Relaxed structures: Immm V3B4(001) on P42/mnm NiF2(100)

3 cells of V3B4(001) on 2 of NiF2(100), with [100] along [001]; the film is strained by +3.0% and +1.9% in the plane and −0.7% along its normal. The learned potential PET-MAD placed the film on the substrate, for up to three pairs of terminations. DFT then relaxed up to 6 Å on each side of the interface, with the rest of the substrate held and the rest of the film rigid, and the same atoms of each slab alone.

The interface (24 B, 32 F, 16 Ni and 18 V atoms), relaxed in r2SCAN+rVV10:
90
Lattice="3.0578 0 0 0 9.2369 0 0 0 44.8" pbc="T T F"
F 3.057 1.661 6.928
F 3.057 6.279 6.928
Ni 1.528 2.248 7.905
Ni 1.528 6.866 7.905
F 3.057 3.317 8.755
F 3.057 7.935 8.755
F 1.528 0.944 9.346
F 1.528 5.562 9.346
Ni 3.056 0.002 10.226
Ni 3.056 4.62 10.226
F 1.528 3.695 11.112
F 1.528 8.313 11.112
F 0 1.394 11.621
F 0 6.013 11.621
Ni 1.529 2.309 12.514
Ni 1.529 6.928 12.514
F 0 3.22 13.425
F 0 7.839 13.425
F 1.529 0.911 13.912
F 1.529 5.529 13.912
Ni 0 0 14.823
Ni 0 4.618 14.823
F 1.529 3.707 15.734
F 1.529 8.326 15.734
F 0 1.398 16.221
F 0 6.017 16.221
Ni 1.529 2.309 17.132
Ni 1.529 6.928 17.132
F 0 3.22 18.043
F 0 7.839 18.043
F 1.529 0.911 18.53
F 1.529 5.529 18.53
Ni 0 0 19.441
Ni 0 4.618 19.441
F 1.529 3.677 20.277
F 1.529 8.274 20.327
F 0.001 1.374 20.881
F 0.001 5.941 20.937
Ni 1.53 2.375 21.734
Ni 1.53 6.912 21.786
F 0.002 3.376 22.528
F 0.001 7.907 22.577
F 1.532 1.08 23.238
F 1.53 5.675 23.422
Ni 0.004 0.085 23.998
Ni 0.001 4.623 24.182
F 1.53 3.383 24.714
F 1.532 8.334 24.777
V 1.53 2.938 26.642
V 1.53 5.983 26.625
V 1.53 9.033 26.63
B 0.002 1.37 27.256
B 0.001 4.464 27.279
B 0.002 7.514 27.307
B 1.53 1.376 28.163
B 1.53 4.464 28.176
B 1.53 7.521 28.181
V 0.001 2.913 29.043
V 0.001 9.077 29.042
V 0.001 5.994 29.061
B 1.53 1.376 29.901
B 1.53 4.458 29.907
B 1.53 7.535 29.91
B 0.002 1.378 30.826
B 0.002 4.457 30.83
B 0.002 7.538 30.831
V 1.53 2.917 31.482
V 1.53 5.996 31.482
V 1.53 9.075 31.482
V 0.001 1.378 33.126
V 0.001 4.457 33.126
V 0.001 7.536 33.126
B 1.53 2.918 33.781
B 1.53 5.996 33.781
B 1.53 9.075 33.781
B 0.001 2.916 34.703
B 0.001 5.995 34.703
B 0.001 9.074 34.703
V 1.529 1.377 35.54
V 1.529 4.456 35.54
V 1.529 7.535 35.54
B 0.002 2.916 36.429
B 0.002 5.995 36.429
B 0.002 9.074 36.429
B 1.533 2.912 37.383
B 1.533 5.991 37.383
B 1.533 9.07 37.383
V 0.003 1.377 37.885
V 0.003 4.455 37.885
V 0.003 7.534 37.885

The strained slab of Immm V3B4(001) alone (24 B and 18 V atoms), relaxed in r2SCAN+rVV10:
42
Lattice="3.0578 0 0 0 9.2369 0 0 0 25.6" pbc="T T F"
V 1.532 2.943 7.178
V 1.532 6.022 7.178
V 1.532 9.101 7.178
B 0.003 1.404 7.749
B 0.003 4.483 7.749
B 0.003 7.562 7.749
B 1.531 1.404 8.653
B 1.531 4.483 8.653
B 1.531 7.562 8.653
V 0.003 2.943 9.556
V 0.003 6.022 9.556
V 0.003 9.101 9.556
B 1.532 1.404 10.401
B 1.532 4.483 10.401
B 1.532 7.562 10.401
B 0.003 1.404 11.324
B 0.003 4.483 11.324
B 0.003 7.562 11.324
V 1.532 2.943 11.975
V 1.532 6.023 11.975
V 1.532 9.101 11.975
V 0.003 1.404 13.62
V 0.003 4.483 13.62
V 0.003 7.562 13.62
B 1.532 2.944 14.275
B 1.532 6.023 14.275
B 1.532 9.101 14.275
B 0.002 2.942 15.197
B 0.002 6.021 15.197
B 0.002 9.1 15.197
V 1.53 1.403 16.034
V 1.53 4.482 16.034
V 1.53 7.561 16.034
B 0.003 2.942 16.923
B 0.003 6.021 16.923
B 0.003 9.1 16.923
B 1.534 2.938 17.877
B 1.534 6.017 17.877
B 1.534 9.096 17.877
V 0.004 1.403 18.379
V 0.004 4.482 18.379
V 0.004 7.561 18.379
